Relaxed crystal structures

TaNb3Ni2 (Fmm2), relaxed in r2SCAN:
{"group": "Fmm2", "cell": {"a": 4.855, "b": 8.721, "c": 8.816}, "sites": [["Ta", "4a", 0, 0, 0], ["Nb", "4a", 0, 0, 0.3176], ["Nb", "8c", 0, 0.158, 0.6598], ["Ni", "8b", 0.25, 0.25, 0.4097]]}
